Relaxed crystal structures

Pb2S3 (Pnma), relaxed in r2SCAN+rVV10:
{"group": "Pnma", "cell": {"a": 8.627, "b": 3.96, "c": 14.267}, "sites": [["Pb", "4c", 0.1779, 0.25, 0.0542], ["Pb", "4c", -0.0267, 0.25, 0.6779], ["S", "4c", 0.0171, 0.25, 0.8896], ["S", "4c", 0.1395, 0.25, 0.4932], ["S", "4c", 0.308, 0.25, 0.2183]]}

CuTaS3 (Pnma), relaxed in r2SCAN+rVV10:
{"group": "Pnma", "cell": {"a": 9.534, "b": 3.452, "c": 12.317}, "sites": [["Ta", "4c", 0.9036, 0.25, 0.1442], ["Cu", "4c", 0.0467, 0.75, 0.2883], ["S", "4c", 0.0806, 0.75, 0.1046], ["S", "4c", 0.7315, 0.75, 0.1001], ["S", "4c", 0.8985, 0.25, 0.3273]]}

CuNbS3 (Pnma), relaxed in r2SCAN+rVV10:
{"group": "Pnma", "cell": {"a": 9.461, "b": 3.498, "c": 11.777}, "sites": [["Nb", "4c", 0.1058, 0.25, 0.1342], ["Cu", "4c", 0.2254, 0.75, 0.2889], ["S", "4c", 0.9168, 0.75, 0.0977], ["S", "4c", 0.2794, 0.75, 0.1022], ["S", "4c", 0.08, 0.25, 0.3278]]}

PbSnS3 (Pnma), relaxed in r2SCAN+rVV10:
{"group": "Pnma", "cell": {"a": 13.497, "b": 3.798, "c": 9.588}, "sites": [["Sn", "4c", 0.5403, 0.25, 0.162], ["Pb", "4c", 0.6633, 0.75, 0.4689], ["S", "4c", 0.6092, 0.75, -0.0046], ["S", "4c", 0.7058, 0.25, 0.2724], ["S", "4c", 0.4774, 0.75, 0.3239]]}

PbTeS3 (Pnma), relaxed in r2SCAN+rVV10:
{"group": "Pnma", "cell": {"a": 8.879, "b": 3.918, "c": 14.137}, "sites": [["Te", "4c", 0.1685, 0.25, 0.0637], ["Pb", "4c", -0.0286, 0.25, 0.6639], ["S", "4c", 0.0103, 0.25, 0.8757], ["S", "4c", 0.1548, 0.25, 0.4945], ["S", "4c", 0.3067, 0.25, 0.2137]]}

Te2S3 (Pnma), relaxed in r2SCAN+rVV10:
{"group": "Pnma", "cell": {"a": 10.2, "b": 3.71, "c": 14.136}, "sites": [["Te", "4c", 0.1722, 0.25, 0.0167], ["Te", "4c", 0.5123, 0.75, 0.1203], ["S", "4c", 0.055, 0.75, 0.112], ["S", "4c", 0.2876, 0.75, 0.9008], ["S", "4c", 0.3412, 0.25, 0.1573]]}

PbPoS3 (Pnma), relaxed in r2SCAN+rVV10:
{"group": "Pnma", "cell": {"a": 9.14, "b": 3.995, "c": 14.175}, "sites": [["Po", "4c", 0.175, 0.25, 0.0564], ["Pb", "4c", -0.0143, 0.25, 0.6705], ["S", "4c", 0.0083, 0.25, 0.8816], ["S", "4c", 0.1485, 0.25, 0.4908], ["S", "4c", 0.3087, 0.25, 0.217]]}

Po2S3 (Pnma), relaxed in r2SCAN+rVV10:
{"group": "Pnma", "cell": {"a": 10.335, "b": 3.835, "c": 14.406}, "sites": [["Po", "4c", 0.1702, 0.25, 0.0146], ["Po", "4c", 0.5136, 0.75, 0.1224], ["S", "4c", 0.0469, 0.75, 0.1106], ["S", "4c", 0.2795, 0.75, 0.8971], ["S", "4c", 0.3422, 0.25, 0.1602]]}

Po2S3 (Pnma), relaxed in r2SCAN:
{"group": "Pnma", "cell": {"a": 13.779, "b": 3.867, "c": 10.442}, "sites": [["Po", "4c", 0.5111, 0.25, 0.1715], ["Po", "4c", 0.6294, 0.75, 0.5113], ["S", "4c", 0.6125, 0.75, 0.0526], ["S", "4c", 0.664, 0.25, 0.3411], ["S", "4c", 0.3896, 0.75, 0.2825]]}

PbPoS3 (Pnma), relaxed in r2SCAN:
{"group": "Pnma", "cell": {"a": 11.276, "b": 3.877, "c": 12.22}, "sites": [["Pb", "4c", 0.5004, 0.25, 0.1497], ["Po", "4c", 0.6543, 0.75, 0.4602], ["S", "4c", 0.6357, 0.75, 0.0561], ["S", "4c", 0.7003, 0.25, 0.3156], ["S", "4c", 0.4384, 0.75, 0.3909]]}

PbPoS3 (Pnma), relaxed in r2SCAN+rVV10:
{"group": "Pnma", "cell": {"a": 12.723, "b": 3.947, "c": 10.366}, "sites": [["Po", "4c", 0.5417, 0.25, 0.1832], ["Pb", "4c", 0.6701, 0.75, 0.4859], ["S", "4c", 0.6221, 0.75, 0.0322], ["S", "4c", 0.7168, 0.25, 0.2997], ["S", "4c", 0.4715, 0.75, 0.3506]]}
